Relaxed structures from a DFT study of HCN adsorbed on Si-terminated NiSi2(111)

They can include metastable forms and reference structures, such as a clean host or a free molecule. Learned potentials proposed many of the starting structures, and made any amorphous part.

A slab (CHNNi36Si72), relaxed in rev-vdW-DF2 with the first 54 atoms held:
111
Lattice="11.5344 0 0 -5.7672 9.9891 0 0 0 27.5" pbc="T T F"
Si 0 2.22 6
Si 3.845 2.22 6
Si 7.69 2.22 6
Si -1.922 5.55 6
Si 1.922 5.55 6
Si 5.767 5.55 6
Si -3.845 8.879 6
Si 0 8.879 6
Si 3.845 8.879 6
Ni 1.922 1.11 6.785
Ni 5.767 1.11 6.785
Ni 9.612 1.11 6.785
Ni 0 4.44 6.785
Ni 3.845 4.44 6.785
Ni 7.69 4.44 6.785
Ni -1.922 7.769 6.785
Ni 1.922 7.769 6.785
Ni 5.767 7.769 6.785
Si 0 0 7.57
Si 3.845 0 7.57
Si 7.69 0 7.57
Si -1.922 3.33 7.57
Si 1.922 3.33 7.57
Si 5.767 3.33 7.57
Si -3.845 6.659 7.57
Si 0 6.659 7.57
Si 3.845 6.659 7.57
Si 1.922 1.11 9.139
Si 5.767 1.11 9.139
Si 9.612 1.11 9.139
Si 0 4.44 9.139
Si 3.845 4.44 9.139
Si 7.69 4.44 9.139
Si -1.922 7.769 9.139
Si 1.922 7.769 9.139
Si 5.767 7.769 9.139
Ni 0 0 9.924
Ni 3.845 0 9.924
Ni 7.69 0 9.924
Ni -1.922 3.33 9.924
Ni 1.922 3.33 9.924
Ni 5.767 3.33 9.924
Ni -3.845 6.659 9.924
Ni 0 6.659 9.924
Ni 3.845 6.659 9.924
Si 0 2.22 10.709
Si 3.845 2.22 10.709
Si 7.69 2.22 10.709
Si -1.922 5.55 10.709
Si 1.922 5.55 10.709
Si 5.767 5.55 10.709
Si -3.845 8.879 10.709
Si 0 8.879 10.709
Si 3.845 8.879 10.709
Si -1.889 3.307 12.27
Si 1.948 3.32 12.271
Si 5.801 3.321 12.273
Si -3.808 6.634 12.278
Si 0.025 6.629 12.28
Si 3.875 6.646 12.274
Si -5.731 9.97 12.269
Si -1.892 9.979 12.268
Si 1.95 9.968 12.268
Ni 7.723 2.198 13.041
Ni 0.038 2.199 13.057
Ni 3.873 2.219 13.067
Ni -1.894 5.509 13.091
Ni 1.959 5.532 13.08
Ni 5.799 5.537 13.076
Ni -3.8 8.86 13.056
Ni 0.021 8.858 13.052
Ni 3.88 8.864 13.059
Si 1.962 1.084 13.842
Si 5.802 1.089 13.834
Si 9.647 1.094 13.846
Si 1.952 7.764 13.843
Si 0.041 4.409 13.879
Si 3.885 4.439 13.872
Si 7.71 4.405 13.884
Si -1.886 7.734 13.857
Si 5.811 7.761 13.85
Si 0.023 2.156 15.427
Si 3.889 2.228 15.417
Si 7.787 2.153 15.408
Si 3.9 8.848 15.429
Si -3.763 8.851 15.433
Si 0.028 8.859 15.432
Si -1.873 5.471 15.484
Si 1.949 5.552 15.458
Si 5.838 5.554 15.459
Ni 1.996 1.083 16.143
Ni 5.806 1.101 16.137
Ni 1.938 7.777 16.143
Ni 9.669 1.049 16.165
Ni 0.081 4.362 16.198
Ni 7.701 4.355 16.207
Ni 3.893 4.534 16.171
Ni -1.866 7.705 16.164
Ni 5.864 7.774 16.15
Si 7.714 0 16.89
Si 2.003 3.242 16.927
Si -1.876 3.269 16.93
Si -3.794 6.607 16.917
Si 0.057 6.606 16.904
Si 3.899 6.794 16.928
Si -1.866 9.941 16.891
Si -5.685 9.982 16.887
Si 5.788 3.242 16.965
N 4.619 3.858 18.097
C 3.303 3.979 18.156
H 2.901 4.7 18.895

A slab (CHNNi36Si72), relaxed in rev-vdW-DF2 with the first 54 atoms held:
111
Lattice="11.5344 0 0 -5.7672 9.9891 0 0 0 27.5" pbc="T T F"
Si 0 2.22 6
Si 3.845 2.22 6
Si 7.69 2.22 6
Si -1.922 5.55 6
Si 1.922 5.55 6
Si 5.767 5.55 6
Si -3.845 8.879 6
Si 0 8.879 6
Si 3.845 8.879 6
Ni 1.922 1.11 6.785
Ni 5.767 1.11 6.785
Ni 9.612 1.11 6.785
Ni 0 4.44 6.785
Ni 3.845 4.44 6.785
Ni 7.69 4.44 6.785
Ni -1.922 7.769 6.785
Ni 1.922 7.769 6.785
Ni 5.767 7.769 6.785
Si 0 0 7.57
Si 3.845 0 7.57
Si 7.69 0 7.57
Si -1.922 3.33 7.57
Si 1.922 3.33 7.57
Si 5.767 3.33 7.57
Si -3.845 6.659 7.57
Si 0 6.659 7.57
Si 3.845 6.659 7.57
Si 1.922 1.11 9.139
Si 5.767 1.11 9.139
Si 9.612 1.11 9.139
Si 0 4.44 9.139
Si 3.845 4.44 9.139
Si 7.69 4.44 9.139
Si -1.922 7.769 9.139
Si 1.922 7.769 9.139
Si 5.767 7.769 9.139
Ni 0 0 9.924
Ni 3.845 0 9.924
Ni 7.69 0 9.924
Ni -1.922 3.33 9.924
Ni 1.922 3.33 9.924
Ni 5.767 3.33 9.924
Ni -3.845 6.659 9.924
Ni 0 6.659 9.924
Ni 3.845 6.659 9.924
Si 0 2.22 10.709
Si 3.845 2.22 10.709
Si 7.69 2.22 10.709
Si -1.922 5.55 10.709
Si 1.922 5.55 10.709
Si 5.767 5.55 10.709
Si -3.845 8.879 10.709
Si 0 8.879 10.709
Si 3.845 8.879 10.709
Si -1.894 3.314 12.281
Si 1.95 3.3 12.274
Si 5.806 3.309 12.276
Si 0.029 6.643 12.268
Si -3.809 6.668 12.272
Si 3.884 6.653 12.274
Si -5.746 9.973 12.28
Si -1.906 9.954 12.27
Si 1.952 9.971 12.282
Ni 3.876 2.166 13.031
Ni 1.952 5.536 13.045
Ni 5.827 5.552 13.035
Ni 0.031 2.201 13.06
Ni 7.723 2.2 13.066
Ni -1.891 5.545 13.053
Ni -3.835 8.882 13.116
Ni 0.025 8.851 13.057
Ni 3.874 8.855 13.076
Si 3.892 4.41 13.713
Si 0.031 4.423 13.84
Si 1.95 1.116 13.927
Si 5.802 1.077 13.851
Si 9.652 1.087 13.873
Si 7.735 4.426 13.851
Si 1.951 7.747 13.855
Si 5.786 7.749 13.919
Si -1.904 7.76 13.866
Si 3.914 2.146 15.425
Si -1.86 5.54 15.435
Si 2.014 5.497 15.414
Si 5.867 5.529 15.429
Si 0.039 8.825 15.44
Si 0.036 2.196 15.466
Si 7.742 2.187 15.453
Si 3.88 8.834 15.492
Si -3.849 8.891 15.512
Ni 3.995 4.349 15.915
Ni 0.062 4.42 16.128
Ni 1.959 7.712 16.149
Ni 5.834 1.039 16.158
Ni 9.655 1.076 16.176
Ni 7.784 4.412 16.16
Ni -1.916 7.767 16.173
Ni 1.962 1.165 16.273
Ni 5.765 7.721 16.255
Si 3.886 0.003 16.903
Si -1.843 3.309 16.889
Si 5.822 3.299 16.858
Si -3.82 6.62 16.898
Si 0.027 6.634 16.883
Si 1.97 9.927 16.891
Si 2.074 3.489 17.009
Si 3.812 6.443 17.01
Si -5.731 9.975 16.952
N 2.36 4.439 18.498
C 2.947 5.567 18.597
H 2.869 6.139 19.54

A slab (CHNNi36Si72), relaxed in rev-vdW-DF2 with the first 54 atoms held:
111
Lattice="11.5344 0 0 -5.7672 9.9891 0 0 0 27.5" pbc="T T F"
Si 0 2.22 6
Si 3.845 2.22 6
Si 7.69 2.22 6
Si -1.922 5.55 6
Si 1.922 5.55 6
Si 5.767 5.55 6
Si -3.845 8.879 6
Si 0 8.879 6
Si 3.845 8.879 6
Ni 1.922 1.11 6.785
Ni 5.767 1.11 6.785
Ni 9.612 1.11 6.785
Ni 0 4.44 6.785
Ni 3.845 4.44 6.785
Ni 7.69 4.44 6.785
Ni -1.922 7.769 6.785
Ni 1.922 7.769 6.785
Ni 5.767 7.769 6.785
Si 0 0 7.57
Si 3.845 0 7.57
Si 7.69 0 7.57
Si -1.922 3.33 7.57
Si 1.922 3.33 7.57
Si 5.767 3.33 7.57
Si -3.845 6.659 7.57
Si 0 6.659 7.57
Si 3.845 6.659 7.57
Si 1.922 1.11 9.139
Si 5.767 1.11 9.139
Si 9.612 1.11 9.139
Si 0 4.44 9.139
Si 3.845 4.44 9.139
Si 7.69 4.44 9.139
Si -1.922 7.769 9.139
Si 1.922 7.769 9.139
Si 5.767 7.769 9.139
Ni 0 0 9.924
Ni 3.845 0 9.924
Ni 7.69 0 9.924
Ni -1.922 3.33 9.924
Ni 1.922 3.33 9.924
Ni 5.767 3.33 9.924
Ni -3.845 6.659 9.924
Ni 0 6.659 9.924
Ni 3.845 6.659 9.924
Si 0 2.22 10.709
Si 3.845 2.22 10.709
Si 7.69 2.22 10.709
Si -1.922 5.55 10.709
Si 1.922 5.55 10.709
Si 5.767 5.55 10.709
Si -3.845 8.879 10.709
Si 0 8.879 10.709
Si 3.845 8.879 10.709
Si -1.896 3.308 12.269
Si 1.954 3.309 12.269
Si 5.796 3.321 12.276
Si -3.816 6.647 12.273
Si 0.028 6.641 12.27
Si 3.878 6.642 12.277
Si -5.732 9.965 12.274
Si -1.885 9.974 12.269
Si 1.962 9.963 12.277
Ni 1.948 5.526 13.049
Ni 0.032 2.198 13.053
Ni 3.878 2.202 13.062
Ni 7.716 2.196 13.059
Ni -1.893 5.529 13.055
Ni 5.803 5.545 13.08
Ni -3.798 8.867 13.063
Ni 0.034 8.858 13.064
Ni 3.893 8.852 13.082
Si 9.645 1.089 13.849
Si 0.029 4.414 13.843
Si 3.88 4.424 13.84
Si 7.723 4.415 13.846
Si 1.962 7.744 13.842
Si 1.958 1.093 13.854
Si 5.799 1.087 13.856
Si -1.885 7.746 13.855
Si 5.828 7.76 13.898
Si 0.046 2.188 15.424
Si 3.896 2.195 15.441
Si 7.725 2.178 15.441
Si -1.871 5.513 15.424
Si 1.922 5.488 15.427
Si 0.057 8.844 15.444
Si -3.778 8.857 15.449
Si 5.812 5.534 15.466
Si 3.911 8.832 15.469
Ni 3.877 4.414 16.132
Ni 7.73 4.4 16.146
Ni 1.97 7.718 16.133
Ni 1.974 1.089 16.16
Ni 5.812 1.074 16.164
Ni 9.65 1.069 16.151
Ni 0.023 4.39 16.158
Ni -1.861 7.731 16.162
Ni 5.872 7.764 16.255
Si 0.041 0.028 16.911
Si -1.889 3.287 16.861
Si 1.973 3.312 16.901
Si 5.797 3.299 16.905
Si -3.745 6.588 16.903
Si 0.063 6.619 16.903
Si 3.837 6.593 16.893
Si 1.962 9.936 16.907
Si -1.87 9.958 16.891
C 5.523 7.569 18.247
N 4.438 6.952 18.535
H 6.192 7.95 19.037

A slab (CHNNi36Si72), relaxed in rev-vdW-DF2 with the first 54 atoms held:
111
Lattice="11.5344 0 0 -5.7672 9.9891 0 0 0 27.5" pbc="T T F"
Si 0 2.22 6
Si 3.845 2.22 6
Si 7.69 2.22 6
Si -1.922 5.55 6
Si 1.922 5.55 6
Si 5.767 5.55 6
Si -3.845 8.879 6
Si 0 8.879 6
Si 3.845 8.879 6
Ni 1.922 1.11 6.785
Ni 5.767 1.11 6.785
Ni 9.612 1.11 6.785
Ni 0 4.44 6.785
Ni 3.845 4.44 6.785
Ni 7.69 4.44 6.785
Ni -1.922 7.769 6.785
Ni 1.922 7.769 6.785
Ni 5.767 7.769 6.785
Si 0 0 7.57
Si 3.845 0 7.57
Si 7.69 0 7.57
Si -1.922 3.33 7.57
Si 1.922 3.33 7.57
Si 5.767 3.33 7.57
Si -3.845 6.659 7.57
Si 0 6.659 7.57
Si 3.845 6.659 7.57
Si 1.922 1.11 9.139
Si 5.767 1.11 9.139
Si 9.612 1.11 9.139
Si 0 4.44 9.139
Si 3.845 4.44 9.139
Si 7.69 4.44 9.139
Si -1.922 7.769 9.139
Si 1.922 7.769 9.139
Si 5.767 7.769 9.139
Ni 0 0 9.924
Ni 3.845 0 9.924
Ni 7.69 0 9.924
Ni -1.922 3.33 9.924
Ni 1.922 3.33 9.924
Ni 5.767 3.33 9.924
Ni -3.845 6.659 9.924
Ni 0 6.659 9.924
Ni 3.845 6.659 9.924
Si 0 2.22 10.709
Si 3.845 2.22 10.709
Si 7.69 2.22 10.709
Si -1.922 5.55 10.709
Si 1.922 5.55 10.709
Si 5.767 5.55 10.709
Si -3.845 8.879 10.709
Si 0 8.879 10.709
Si 3.845 8.879 10.709
Si -1.887 3.311 12.282
Si 1.954 3.298 12.276
Si 5.801 3.312 12.274
Si 0.021 6.645 12.269
Si 3.881 6.64 12.26
Si -3.819 6.654 12.273
Si -5.725 9.967 12.288
Si -1.888 9.974 12.275
Si 1.96 9.974 12.27
Ni 1.958 5.528 13.029
Ni 0.038 8.862 13.046
Ni 0.038 2.195 13.081
Ni 3.883 2.203 13.065
Ni 7.727 2.204 13.062
Ni -1.908 5.54 13.05
Ni 5.796 5.535 13.063
Ni 3.878 8.842 13.057
Ni -3.789 8.863 13.102
Si 9.645 1.073 13.847
Si 0.02 4.427 13.808
Si 3.877 4.424 13.842
Si 1.955 7.738 13.848
Si 1.966 1.097 13.895
Si 5.809 1.088 13.852
Si 7.718 4.423 13.85
Si -1.866 7.74 13.907
Si 5.81 7.753 13.866
Si 7.755 2.197 15.442
Si -1.9 5.521 15.441
Si 1.973 5.511 15.361
Si 5.795 5.527 15.447
Si 3.906 8.818 15.439
Si 0.058 8.885 15.414
Si 0.049 2.171 15.489
Si 3.924 2.172 15.453
Si -3.757 8.834 15.496
Ni 9.658 1.034 16.144
Ni 0.016 4.418 16.051
Ni 3.867 4.411 16.144
Ni 7.707 4.42 16.146
Ni 2.004 1.068 16.213
Ni 5.842 1.089 16.166
Ni -1.807 7.71 16.247
Ni 1.96 7.711 16.156
Ni 5.836 7.735 16.174
Si 1.979 3.276 16.922
Si 5.799 3.309 16.892
Si 9.617 3.266 16.919
Si -3.781 6.622 16.93
Si 3.893 6.625 16.912
Si 1.97 9.932 16.871
Si -5.711 9.952 16.913
Si -1.835 9.951 16.937
Si 0.104 6.638 17.019
N 0.496 5.159 17.931
C 1.452 4.404 18.383
H 1.961 4.61 19.341

A slab (CHNNi36Si72), relaxed in rev-vdW-DF2 with the first 54 atoms held:
111
Lattice="11.5344 0 0 -5.7672 9.9891 0 0 0 27.5" pbc="T T F"
Si 0 2.22 6
Si 3.845 2.22 6
Si 7.69 2.22 6
Si -1.922 5.55 6
Si 1.922 5.55 6
Si 5.767 5.55 6
Si -3.845 8.879 6
Si 0 8.879 6
Si 3.845 8.879 6
Ni 1.922 1.11 6.785
Ni 5.767 1.11 6.785
Ni 9.612 1.11 6.785
Ni 0 4.44 6.785
Ni 3.845 4.44 6.785
Ni 7.69 4.44 6.785
Ni -1.922 7.769 6.785
Ni 1.922 7.769 6.785
Ni 5.767 7.769 6.785
Si 0 0 7.57
Si 3.845 0 7.57
Si 7.69 0 7.57
Si -1.922 3.33 7.57
Si 1.922 3.33 7.57
Si 5.767 3.33 7.57
Si -3.845 6.659 7.57
Si 0 6.659 7.57
Si 3.845 6.659 7.57
Si 1.922 1.11 9.139
Si 5.767 1.11 9.139
Si 9.612 1.11 9.139
Si 0 4.44 9.139
Si 3.845 4.44 9.139
Si 7.69 4.44 9.139
Si -1.922 7.769 9.139
Si 1.922 7.769 9.139
Si 5.767 7.769 9.139
Ni 0 0 9.924
Ni 3.845 0 9.924
Ni 7.69 0 9.924
Ni -1.922 3.33 9.924
Ni 1.922 3.33 9.924
Ni 5.767 3.33 9.924
Ni -3.845 6.659 9.924
Ni 0 6.659 9.924
Ni 3.845 6.659 9.924
Si 0 2.22 10.709
Si 3.845 2.22 10.709
Si 7.69 2.22 10.709
Si -1.922 5.55 10.709
Si 1.922 5.55 10.709
Si 5.767 5.55 10.709
Si -3.845 8.879 10.709
Si 0 8.879 10.709
Si 3.845 8.879 10.709
Si -1.9 3.312 12.281
Si 1.928 3.321 12.276
Si 5.792 3.317 12.271
Si -3.795 6.625 12.277
Si 0.034 6.657 12.272
Si 3.879 6.65 12.272
Si -5.74 9.968 12.288
Si -1.899 9.964 12.271
Si 1.95 9.98 12.272
Ni 3.856 2.198 13.024
Ni 1.954 5.546 13.047
Ni 5.81 5.536 13.04
Ni 0.011 2.201 13.07
Ni 7.699 2.204 13.055
Ni -1.852 5.524 13.09
Ni -3.812 8.827 13.062
Ni 0.031 8.883 13.068
Ni 3.875 8.868 13.061
Si 1.931 1.067 13.832
Si 3.891 4.434 13.825
Si 5.792 1.121 13.895
Si 9.604 1.111 13.873
Si 0.079 4.407 13.93
Si 7.725 4.42 13.855
Si -1.876 7.75 13.882
Si 5.795 7.728 13.878
Si 1.955 7.76 13.855
Si 3.831 2.204 15.331
Si 1.983 5.575 15.432
Si -3.79 8.829 15.449
Si 0.072 8.887 15.444
Si 3.897 8.871 15.429
Si 0.013 2.183 15.469
Si 7.652 2.261 15.511
Si -1.773 5.548 15.476
Si 5.862 5.49 15.473
Ni 1.91 1.057 16.123
Ni 3.889 4.467 16.099
Ni 7.858 4.484 16.1
Ni 5.712 1.129 16.223
Ni 9.6 1.095 16.155
Ni 5.818 7.75 16.169
Ni -1.834 7.774 16.206
Ni 1.978 7.787 16.163
Ni 0.154 4.386 16.27
Si 7.678 0.024 16.891
Si -1.854 3.32 16.908
Si -3.785 6.643 16.904
Si 0.083 6.642 16.932
Si 3.901 6.641 16.866
Si 5.736 9.965 16.895
Si 2.154 3.235 17.009
Si -1.866 9.952 16.984
Si 4.819 2.906 17.592
C 2.802 1.023 18.074
N 3.203 2.37 18.263
H 2.129 0.592 18.828
